Relaxed structures from a DFT study of these cases:
- an O vacancy with added H near the interface of amorphous HfO2 on amorphous InGaZnO4
- an O vacancy near the interface of amorphous HfO2 on amorphous InGaZnO4

They can include metastable forms and reference structures, such as a clean host or a free molecule. Learned potentials proposed many of the starting structures, and made any amorphous part.

A periodic cell (Ga20HHf40In20O159Zn20, charge +3), relaxed in r2SCAN:
260
Lattice="11 0 0 0 11 0 0 0 26.3517" pbc="T T T"
O 7.891 1.004 0.061
O 6.084 8.377 0.064
In 1.723 9.301 0.239
O 5.169 0.096 0.512
O 4.411 5.685 0.467
Ga 0.887 4.335 0.723
O 3.457 8.27 0.691
In 9.546 2.156 0.884
O 10.382 5.593 0.899
Zn 5.238 2.018 1.015
O 0.222 7.964 1.122
O 7.637 9.76 1.526
O 7.226 5.489 1.646
Zn 7.031 7.578 1.595
In 1.914 1.066 1.92
In 4.841 9.592 1.863
In 9.722 9.589 1.867
O 0.776 10.305 1.87
O 0.756 2.854 1.993
O 1.855 5.376 2.002
Zn 7.276 0.597 2.066
O 3.676 2.205 2.225
In 3.636 6.636 2.195
Ga 9.016 5.54 2.282
O 8.825 7.491 2.337
O 6.591 2.454 2.418
Ga 0.673 6.795 2.491
O 9.255 0.869 2.631
O 9.227 3.685 2.659
Zn 6.118 4.289 2.683
O 5.383 7.766 2.757
Zn 2.98 3.818 2.947
O 3.229 10.492 2.881
O 2.008 7.846 3.168
O 5.891 10.887 3.447
O 4.546 4.974 3.497
Ga 1.634 9.648 3.591
Zn 4.291 0.998 3.727
O 10.486 5.961 3.666
Zn 8.094 2.54 3.833
In 0.137 3.883 3.775
O 10.37 9.357 3.952
O 1.243 0.714 4.083
O 7.714 6.014 4.507
In 9.152 7.669 4.528
In 10.215 0.468 4.569
O 2.026 4.071 4.633
In 5.839 7.178 4.691
Ga 6.859 10.419 4.913
O 7.291 8.677 5.038
O 3.741 6.939 5.058
O 10.263 2.732 5.23
O 6.911 3.235 5.238
O 8.217 0.706 5.258
O 3.804 1.817 5.408
O 2.089 9.542 5.46
In 3.67 4.908 5.584
Ga 7.323 4.878 5.897
In 2.047 0.769 6.054
Zn 5.462 2.248 6.138
Ga 3.061 8.165 6.197
O 5.69 5.662 6.343
O 6.053 0.188 6.427
O 9.959 7.662 6.48
O 0.009 10.88 6.496
Zn 0.429 8.94 6.716
O 4.76 8.671 6.846
Ga 10.698 3.249 6.934
Ga 7.788 1.131 7.069
O 8.363 5.077 7.422
O 0.084 4.942 7.547
O 1.851 7.629 7.473
O 1.056 2.108 7.616
O 3.28 4.605 7.625
Ga 9.77 6.29 7.63
Zn 5.658 7.124 7.643
Ga 4.885 10.34 7.575
O 9.233 2.348 7.744
O 3.156 10.958 7.738
O 6.486 2.329 7.839
Zn 1.774 5.8 8.084
O 8.496 10.851 8.211
In 10.485 0.61 8.388
O 7.262 7.504 8.643
In 7.86 3.59 8.879
O 0.6 9.77 8.922
Zn 2.129 2.54 9.117
Ga 4.267 4.725 9.242
O 4.593 6.639 9.218
O 5.703 10.658 9.213
In 7.551 9.408 9.269
Ga 2.38 10.24 9.259
O 10.206 6.943 9.387
Zn 5.601 1.684 9.564
O 3.991 2.891 9.682
O 6.181 4.662 9.932
O 3.633 9.11 9.994
O 2.504 5.654 10.097
Ga 10.89 8.572 10.124
O 2.205 0.704 10.337
O 10.357 1.222 10.368
O 7.314 2.162 10.537
In 6.358 6.781 10.47
Ga 3.236 7.35 10.486
O 9.042 4.113 10.562
O 9.23 9.38 10.709
Ga 9.64 5.843 10.777
O 1.433 3.231 10.89
Ga 4.96 9.993 11.039
O 1.406 8.041 11.068
O 6.511 8.907 11.106
In 8.632 0.753 11.405
O 4.951 0.919 11.432
O 8.155 6.55 11.545
Zn 0.757 0.404 11.644
Zn 7.055 3.786 11.587
In 3.214 2.132 11.696
Ga 1.871 4.958 11.732
In 10.543 3.156 11.804
O 0.003 5.329 11.869
O 4.626 6.881 11.905
H 5.739 0.923 12.046
O 3.466 4.107 12.3
In 8.606 8.384 12.49
O 0.103 9.829 12.53
O 4.287 9.661 12.736
O 7.134 0.365 12.756
O 10.093 1.438 12.923
Ga 4.616 5.338 12.917
Ga 1.031 8.204 12.933
O 6.306 4.547 13.146
O 2.109 1.056 13.165
O 1.986 6.421 13.209
O 10.348 7.451 13.392
Zn 5.463 8.367 13.444
O 0.757 3.707 13.637
O 7.23 7.815 13.862
Zn 10.12 10.626 13.922
O 9.169 4.689 13.973
Zn 3.094 10.417 13.99
Hf 0.025 5.624 14.133
Zn 7.685 5.958 14.061
O 1.946 8.707 14.521
Hf 6.923 0.874 14.658
Hf 0.993 1.996 14.654
O 5.081 1.979 14.748
O 4.347 5.427 14.74
O 8.621 10.846 15.107
Hf 3.025 7.022 15.175
Hf 5.695 3.896 15.309
O 4.72 8.16 15.259
O 0.38 0.057 15.364
O 7.501 2.681 15.372
O 10.233 2.365 15.672
O 1.553 5.682 15.654
O 7.09 5.257 15.917
O 5.833 10.741 15.877
O 3.062 10.842 15.867
O 2.305 2.498 16.006
Hf 9.059 4.035 16.045
O 10.083 5.856 15.976
Hf 4.362 1.242 16.583
Hf 9.725 0.616 16.659
Hf 1.484 9.703 16.71
Hf 5.9 8.839 16.778
O 7.609 7.909 16.887
O 4.866 3.432 17.003
O 2.459 7.766 17.04
O 10.872 8.186 17.045
Hf 0.608 6.28 17.357
O 0.027 4.071 17.473
Hf 1.884 3.291 17.823
O 5.139 7.245 17.816
O 0.058 10.725 17.844
O 8.439 4.425 17.896
Hf 6.956 5.997 17.958
O 8.536 10.344 17.976
O 5.798 1.223 18.069
Hf 9.195 8.474 18.128
O 9.325 1.799 18.237
O 2.588 10.15 18.304
O 3.38 1.961 18.381
O 2.154 5.176 18.564
O 5.338 9.653 18.626
Hf 3.639 8.324 19.012
O 0.949 2.097 19.065
Hf 5.239 3.011 19.129
Hf 9.927 3.547 19.193
O 5.931 4.883 19.152
O 10.591 6.071 19.199
O 8.156 7.043 19.21
Hf 9.844 0.253 19.618
O 1.702 7.731 19.677
Hf 6.216 0.133 19.824
Hf 2.563 0.654 19.819
O 10.091 9.021 19.858
O 6.843 2.308 20.19
O 8.688 4.549 20.45
Hf 1.36 5.774 20.381
O 4.563 1.135 20.47
O 4.28 7.354 20.633
O 8.119 10.832 20.619
O 0.656 0.043 20.666
O 9.726 2.008 20.747
O 3.08 9.775 20.651
O 4.273 3.767 20.797
O 0.367 4.061 20.751
Hf 9.247 6.433 20.911
Hf 0.823 9.013 21.083
O 2.325 1.964 21.445
O 5.992 9.845 21.548
Hf 7.526 3.451 21.702
Hf 4.566 5.619 21.735
O 0.12 6.972 21.702
Hf 0.419 2.222 21.839
O 7.993 7.721 21.819
O 2.466 5.816 22.043
O 6.507 5.184 22.11
Hf 4.188 9.175 22.34
Hf 7.957 9.669 22.346
Hf 4.137 2.269 22.379
O 10.117 9.508 22.524
O 2.101 8.581 22.635
O 8.918 5.502 22.821
O 4.015 0.159 22.888
O 6.159 2.375 22.894
O 5.073 7.324 23.125
O 8.692 2.829 23.248
O 4.133 4.232 23.268
O 0.615 0.789 23.438
O 0.407 3.356 23.51
Hf 7.24 6.666 23.517
Hf 1.518 6.883 23.516
O 8.517 0.043 23.959
O 7.298 8.682 24.064
O 3.281 2.065 24.335
Hf 9.704 4.331 24.33
Hf 10.41 10.388 24.349
O 3.959 9.217 24.547
O 6.124 0.249 24.595
Hf 7.298 1.947 24.595
O 0.052 5.97 24.597
O 2.947 6.302 24.744
Hf 4.129 0.199 24.924
O 5.889 5.76 24.853
O 0.607 8.572 24.887
Hf 1.209 2.024 24.999
Hf 4.039 4.294 25.249
O 8.474 6.3 25.226
Hf 4.596 7.376 25.347
O 8.27 3.539 25.631
O 5.59 3 25.73
Hf 7.304 9.969 25.763
O 10.788 0.769 25.897
O 10.771 3.319 25.924
Hf 10.142 7.238 25.88
O 9.309 9.216 25.895
O 2.278 3.655 26.035
O 2.377 0.36 26.137
Zn 7.006 4.907 26.181

A periodic cell (Ga20HHf40In20O159Zn20, charge +3), relaxed in r2SCAN:
260
Lattice="11 0 0 0 11 0 0 0 26.3517" pbc="T T T"
O 6.131 8.372 0.05
O 7.941 1.016 0.057
In 1.787 9.308 0.228
O 4.436 5.691 0.445
O 5.233 0.08 0.457
Ga 0.916 4.345 0.711
O 3.509 8.274 0.673
O 10.38 5.551 0.8
In 9.578 2.166 0.909
Zn 5.287 2.013 1.02
O 0.295 7.927 1.105
O 7.639 9.765 1.523
Zn 7.048 7.519 1.565
O 7.228 5.436 1.702
In 4.908 9.589 1.839
In 9.741 9.586 1.826
O 0.808 10.282 1.83
In 1.919 1.058 1.898
O 1.892 5.402 1.949
O 0.796 2.866 1.986
Zn 7.327 0.593 2.088
O 3.698 2.18 2.18
Ga 9.055 5.501 2.193
In 3.696 6.629 2.19
O 8.861 7.463 2.245
O 6.662 2.422 2.403
Ga 0.728 6.793 2.5
O 9.331 0.775 2.569
O 9.257 3.646 2.645
O 5.436 7.761 2.743
O 3.25 10.483 2.805
Zn 2.982 3.801 2.859
Zn 6.237 4.235 2.92
O 2.053 7.84 3.169
O 5.874 10.876 3.406
O 4.545 4.936 3.465
Ga 1.683 9.644 3.548
O 10.498 5.928 3.597
Zn 4.273 0.974 3.702
In 0.134 3.849 3.802
Zn 8.144 2.521 3.9
O 10.401 9.288 3.9
O 1.231 0.662 4.054
In 10.19 0.377 4.522
O 2.034 4.074 4.538
O 7.726 6.017 4.524
In 9.164 7.63 4.458
In 5.904 7.235 4.71
Ga 6.842 10.433 4.878
O 3.82 6.979 4.954
O 7.352 8.717 4.987
O 10.143 2.605 5.14
O 6.751 3.396 5.061
O 8.15 0.788 5.162
O 3.741 1.792 5.363
O 2.21 9.55 5.405
In 3.671 4.959 5.462
Ga 7.287 4.914 5.942
In 2.05 0.669 6.025
Zn 5.408 2.289 6.035
Ga 3.146 8.154 6.142
O 5.948 0.221 6.323
O 5.753 5.828 6.425
O 9.961 7.519 6.409
O 0.001 10.684 6.394
Zn 0.455 8.778 6.591
Ga 10.558 3.01 6.881
O 4.802 8.665 6.879
Ga 7.677 1.078 7.029
O 0.172 4.71 7.081
O 1.863 7.53 7.282
O 8.399 4.954 7.424
Ga 9.918 6.034 7.426
O 0.899 1.866 7.548
O 3.291 4.681 7.455
Ga 4.884 10.355 7.567
O 6.459 2.381 7.707
O 8.371 10.503 7.691
O 9.174 2.146 7.837
Zn 5.765 7.221 7.794
O 3.143 10.968 7.792
Zn 1.686 5.725 7.923
In 10.316 0.258 8.252
O 0.674 9.499 8.843
Zn 1.964 2.495 8.934
In 7.801 3.569 8.993
Ga 4.2 4.766 9.078
O 10.721 6.408 9.106
O 7.215 7.593 9.053
O 5.725 10.754 9.146
O 4.626 6.722 9.312
Ga 2.368 10.206 9.292
Zn 5.362 1.778 9.351
In 7.713 9.544 9.366
O 3.726 2.936 9.478
O 6.009 4.581 9.692
O 2.499 5.733 9.878
Ga 0.22 8.061 9.886
O 3.726 9.266 10.133
O 9.511 10.812 10.147
O 1.714 0.587 10.312
O 7.1 2.17 10.402
O 9.179 4.185 10.467
Ga 3.37 7.434 10.542
In 6.366 6.433 10.598
O 1.071 3.125 10.696
Ga 9.652 5.945 10.73
O 9.593 7.901 10.749
Ga 5.027 10.387 11.099
Ga 1.696 4.809 11.215
O 1.602 8.007 11.158
Zn 0.175 0.034 11.329
O 4.68 1.225 11.301
O 6.93 10.02 11.279
In 8.17 0.784 11.457
In 2.79 2.042 11.582
O 0.103 5.441 11.9
O 8.002 6.283 11.934
Zn 5.929 2.673 11.951
O 4.699 6.896 12.012
In 10.34 3.303 12.126
O 3.207 4.128 12.058
O 9.998 1.267 12.462
H 7.105 9.405 12.616
O 10.809 9.613 12.633
In 9.046 8.085 12.759
O 4.469 9.824 12.796
Ga 4.225 5.312 12.958
Ga 1.125 8.187 13.02
O 7.019 1.436 13.06
O 5.819 4.231 13.053
O 2.148 1.018 13.256
Zn 7.645 4.981 13.347
O 2.187 6.539 13.43
O 7.28 8.834 13.44
Zn 5.38 8.336 13.543
O 0.963 3.524 13.634
O 10.624 7.292 13.734
O 9.428 4.343 13.79
Zn 10.098 10.817 13.921
Zn 3.163 10.491 14.013
Hf 0.382 5.453 14.19
O 1.99 8.873 14.576
O 4.212 5.45 14.808
Hf 6.877 0.95 14.917
Hf 1.342 1.944 14.877
O 8.576 10.838 15.137
O 7.255 4.923 15.306
Hf 3.049 7.176 15.303
O 0.265 0.173 15.449
O 5.164 2.105 15.427
O 4.888 8.042 15.358
Hf 5.484 4.09 15.529
O 10.504 2.557 15.678
O 1.673 5.745 15.811
O 5.7 10.597 15.818
O 2.787 0.138 15.86
O 7.937 2.272 15.935
O 10.201 5.743 15.865
Hf 9.037 4.11 16.012
O 2.423 2.946 16.134
Hf 9.564 1.009 16.515
Hf 1.198 9.73 16.733
O 7.609 7.658 16.911
Hf 4.403 0.798 16.95
Hf 6.03 8.891 16.961
O 2.439 7.995 17.095
O 10.761 8.151 17.081
O 5.467 4.352 17.447
Hf 0.51 6.28 17.401
O 0.007 4.133 17.624
O 10.266 10.517 17.748
O 8.336 4.603 17.833
Hf 1.87 3.357 17.974
O 5.979 1.459 18.106
O 5.172 7.456 18.075
Hf 9.022 8.625 18.178
O 7.461 9.961 18.245
O 4.739 10.098 18.241
O 9.27 1.866 18.327
Hf 6.82 6.032 18.258
O 2.086 10.347 18.344
O 3.512 2.124 18.405
O 2.165 5.298 18.582
O 0.951 1.866 18.928
Hf 3.494 8.492 19.041
Hf 9.837 3.66 19.243
Hf 5.339 3.175 19.252
O 10.573 6.115 19.271
O 8.136 7.156 19.329
Hf 10.005 0.405 19.666
O 1.649 7.816 19.713
Hf 6.435 0.279 19.776
O 5.89 5.244 19.801
Hf 2.62 0.748 19.87
O 10.048 9.106 19.899
O 6.938 2.47 20.265
O 4.678 1.235 20.447
O 8.621 4.68 20.424
Hf 1.39 5.841 20.405
O 0.486 4.044 20.609
O 3.126 9.885 20.589
O 8.275 0.026 20.668
O 4.266 7.56 20.668
O 0.684 0.117 20.78
O 9.785 2.171 20.801
O 4.183 3.788 20.791
Hf 9.276 6.518 20.961
Hf 0.763 9.076 21.146
O 6.092 9.907 21.405
O 2.355 2.016 21.452
Hf 4.7 5.688 21.613
O 0.155 7.004 21.756
Hf 0.463 2.312 21.921
Hf 7.651 3.57 21.853
O 8.049 7.773 21.899
O 2.559 5.895 22.005
O 6.548 5.201 22.306
Hf 4.264 9.181 22.276
Hf 4.22 2.318 22.369
Hf 8 9.741 22.353
O 2.159 8.645 22.593
O 10.158 9.528 22.557
O 4.088 0.186 22.839
O 8.96 5.441 22.795
O 6.246 2.439 22.911
O 5.153 7.365 23.091
O 4.205 4.278 23.22
O 8.799 2.851 23.356
O 0.64 0.845 23.458
O 0.492 3.454 23.532
Hf 1.597 6.935 23.5
Hf 7.279 6.708 23.576
O 8.57 0.09 23.955
O 7.31 8.769 24.06
O 3.345 2.103 24.315
Hf 9.735 4.413 24.44
Hf 10.441 10.436 24.393
O 4.014 9.232 24.505
O 6.17 0.304 24.565
Hf 7.358 1.985 24.635
O 0.127 6.024 24.583
O 3.003 6.307 24.718
Hf 4.175 0.21 24.879
O 5.943 5.816 24.898
O 0.662 8.623 24.877
Hf 1.269 2.038 25.02
Hf 4.049 4.325 25.195
O 8.562 6.326 25.182
Hf 4.636 7.397 25.342
O 8.287 3.593 25.702
O 5.628 3.056 25.753
Hf 7.306 10.007 25.773
O 10.85 0.772 25.928
O 10.806 3.29 25.92
Hf 10.203 7.281 25.869
O 9.342 9.247 25.899
O 2.307 3.678 26.015
O 2.427 0.381 26.099
Zn 6.85 4.791 26.285

A periodic cell (Ga20HHf40In20O159Zn20, charge +3), relaxed in r2SCAN:
260
Lattice="11 0 0 0 11 0 0 0 26.3517" pbc="T T T"
O 7.879 0.996 0.053
O 6.067 8.371 0.077
In 1.706 9.291 0.252
O 5.137 0.102 0.517
O 4.388 5.687 0.461
Ga 0.87 4.328 0.726
O 3.443 8.268 0.689
In 9.526 2.16 0.87
O 10.359 5.582 0.88
Zn 5.217 2.029 1.022
O 0.197 7.957 1.122
O 7.608 9.761 1.528
Zn 6.981 7.548 1.612
O 7.186 5.468 1.653
In 1.896 1.04 1.928
In 4.823 9.59 1.867
In 9.699 9.594 1.861
O 0.769 10.281 1.895
Zn 7.261 0.61 2.047
O 0.745 2.841 2
O 1.819 5.37 2.012
O 3.647 2.187 2.225
Ga 8.987 5.531 2.242
In 3.609 6.626 2.187
O 8.796 7.487 2.301
O 6.585 2.465 2.404
Ga 0.647 6.798 2.495
O 9.267 0.826 2.568
O 9.2 3.675 2.646
Zn 6.112 4.293 2.781
O 5.34 7.763 2.79
O 3.22 10.455 2.942
Zn 2.936 3.792 2.953
O 1.989 7.84 3.159
O 5.864 10.904 3.408
O 4.484 4.974 3.495
O 10.439 5.969 3.648
Ga 1.626 9.623 3.643
Zn 4.27 0.996 3.736
In 0.104 3.91 3.758
Zn 8.046 2.57 3.855
O 10.312 9.366 3.984
O 1.247 0.654 4.104
In 10.173 0.519 4.501
O 7.643 6.06 4.503
In 9.079 7.668 4.491
O 1.976 4.042 4.644
In 5.739 7.261 4.763
Ga 6.83 10.457 4.877
O 7.252 8.717 5.033
O 3.621 6.926 5.134
O 8.152 0.786 5.193
O 10.201 2.728 5.173
O 6.784 3.329 5.16
O 3.761 1.885 5.371
In 3.662 4.878 5.561
O 1.911 9.38 5.576
Ga 7.264 4.923 5.893
In 1.992 0.91 6.069
Zn 5.401 2.296 6.154
O 5.651 5.726 6.342
O 10.93 0.042 6.44
O 5.987 0.215 6.369
O 9.957 7.658 6.438
Ga 2.984 8.104 6.353
Zn 0.183 9.116 6.531
O 4.724 8.663 6.841
Ga 10.606 3.219 6.891
Ga 7.719 1.13 7.04
O 0.01 4.938 7.391
O 8.322 5.065 7.406
Ga 4.843 10.354 7.535
O 1.003 2.17 7.627
O 3.356 4.509 7.588
Ga 9.708 6.296 7.601
O 3.112 -0.001 7.652
O 9.162 2.343 7.72
Zn 5.629 7.116 7.705
O 6.446 2.344 7.805
O 2.131 7.445 7.887
Zn 1.719 5.479 8.006
O 8.449 10.778 8.068
In 10.392 0.606 8.378
O 7.239 7.493 8.66
O 0.563 9.745 8.748
In 7.823 3.586 8.899
Zn 1.989 2.546 9.221
Ga 2.309 10.336 9.186
O 5.658 10.656 9.159
Ga 4.248 4.682 9.287
O 4.568 6.62 9.28
O 10.182 6.89 9.322
In 7.496 9.422 9.255
Zn 5.544 1.65 9.554
O 3.932 2.844 9.676
Ga 2.845 7.413 9.696
O 6.162 4.637 9.937
O 3.541 9.16 9.883
O 2.427 5.557 9.959
Ga 10.822 8.574 9.99
O 2.127 0.738 10.311
O 10.302 1.15 10.334
O 7.284 2.113 10.46
In 6.345 6.778 10.531
O 9.022 4.083 10.614
O 9.225 9.377 10.628
Ga 9.641 5.818 10.755
O 1.319 8 10.9
O 1.349 3.214 10.987
Ga 4.878 9.909 11.037
O 6.496 8.949 11.078
In 8.618 0.782 11.416
O 4.896 0.851 11.422
O 8.203 6.595 11.504
Zn 0.703 0.453 11.646
Zn 7.021 3.704 11.591
In 3.21 2.155 11.705
Ga 1.912 4.992 11.677
O 0.04 5.386 11.859
H 5.685 0.874 12.034
In 10.468 3.28 12.088
O 3.539 4.173 12.135
O 5.129 6.785 12.233
In 8.693 8.372 12.438
O 0.136 9.798 12.493
O 7.136 0.464 12.778
Ga 1.096 8.181 12.835
O 4.325 9.554 12.754
O 10.187 1.385 12.915
Ga 4.76 5.203 12.968
O 2.179 1.019 13.166
O 6.221 4.077 13.217
O 2.036 6.435 13.151
O 10.405 7.458 13.417
Zn 5.6 8.276 13.46
O 0.993 3.705 13.67
O 9.476 4.4 13.921
Zn 10.183 10.572 13.927
O 7.471 8.199 14.027
Zn 3.148 10.371 13.963
Hf 0.094 5.626 14.082
O 1.995 8.683 14.477
Hf 6.957 0.864 14.695
Hf 1.111 1.977 14.653
O 5.139 1.96 14.847
O 4.351 5.352 14.78
Hf 3.079 7.008 15.121
O 8.684 10.864 15.112
Zn 8.253 6.896 15.193
Hf 5.808 3.915 15.312
O 4.792 8.118 15.293
O 0.441 0.022 15.365
O 7.59 2.65 15.451
O 1.524 5.739 15.628
O 10.353 2.337 15.691
O 3.103 10.838 15.841
O 7.166 5.322 15.921
O 9.946 5.984 15.866
O 5.872 10.717 15.924
O 2.396 2.489 16.034
Hf 9.122 3.98 15.97
Hf 9.796 0.601 16.649
Hf 4.382 1.246 16.607
Hf 1.548 9.713 16.695
Hf 5.943 8.837 16.787
O 7.695 7.884 16.857
O 2.494 7.763 17.024
O 10.887 8.212 17.032
O 4.977 3.453 17.058
Hf 0.636 6.331 17.343
O 0.033 4.164 17.397
Hf 1.899 3.33 17.804
O 5.207 7.231 17.848
O 8.474 4.407 17.864
O 0.125 10.732 17.865
Hf 6.966 5.931 18.032
O 8.594 10.313 17.981
O 5.797 1.199 18.108
O 9.345 1.79 18.221
Hf 9.263 8.464 18.198
O 2.667 10.178 18.29
O 3.384 2.015 18.414
O 2.146 5.225 18.543
O 5.382 9.629 18.645
O 0.923 2.176 19.03
Hf 3.675 8.328 19.009
Hf 5.25 3 19.143
Hf 9.936 3.55 19.147
O 10.588 6.162 19.168
O 8.14 7.057 19.23
O 5.966 4.882 19.281
Hf 9.858 0.268 19.617
O 1.72 7.767 19.671
Hf 6.228 0.131 19.848
Hf 2.577 0.667 19.82
O 10.123 9.043 19.894
O 6.856 2.291 20.209
O 8.695 4.55 20.417
Hf 1.363 5.811 20.374
O 4.565 1.135 20.487
O 4.292 7.366 20.638
O 8.137 10.824 20.622
O 0.675 0.07 20.653
O 9.735 2.028 20.736
O 0.351 4.111 20.733
O 3.081 9.79 20.66
O 4.255 3.76 20.8
Hf 9.258 6.423 20.922
Hf 0.86 9.043 21.095
O 2.319 1.986 21.44
O 6.004 9.848 21.569
Hf 7.551 3.457 21.698
Hf 4.581 5.607 21.713
O 0.132 6.988 21.699
Hf 0.417 2.265 21.84
O 8.014 7.715 21.833
O 2.476 5.829 22.027
O 6.513 5.177 22.129
Hf 4.138 2.272 22.384
Hf 4.198 9.175 22.351
Hf 7.971 9.664 22.353
O 10.131 9.52 22.531
O 2.113 8.586 22.649
O 8.922 5.479 22.802
O 4.006 0.163 22.895
O 6.166 2.382 22.894
O 5.08 7.322 23.128
O 8.708 2.825 23.248
O 4.133 4.237 23.261
O 0.601 0.811 23.43
O 0.416 3.384 23.513
Hf 7.236 6.657 23.526
Hf 1.518 6.881 23.511
O 8.512 0.048 23.955
O 7.3 8.678 24.072
O 3.282 2.075 24.347
Hf 9.691 4.345 24.345
Hf 10.409 10.398 24.353
O 3.968 9.216 24.547
O 6.114 0.249 24.602
Hf 7.308 1.932 24.579
O 0.051 5.978 24.595
O 2.943 6.295 24.736
Hf 4.118 0.197 24.932
O 5.888 5.763 24.866
O 0.599 8.579 24.889
Hf 1.202 2.029 24.998
Hf 4.016 4.296 25.241
O 8.481 6.276 25.204
Hf 4.592 7.37 25.346
O 8.26 3.527 25.631
O 5.584 3.029 25.75
Hf 7.29 9.961 25.77
O 10.785 0.771 25.898
O 10.761 3.315 25.921
Hf 10.126 7.242 25.873
O 9.299 9.223 25.897
O 2.263 3.659 26.039
O 2.361 0.35 26.14
Zn 6.924 4.822 26.21
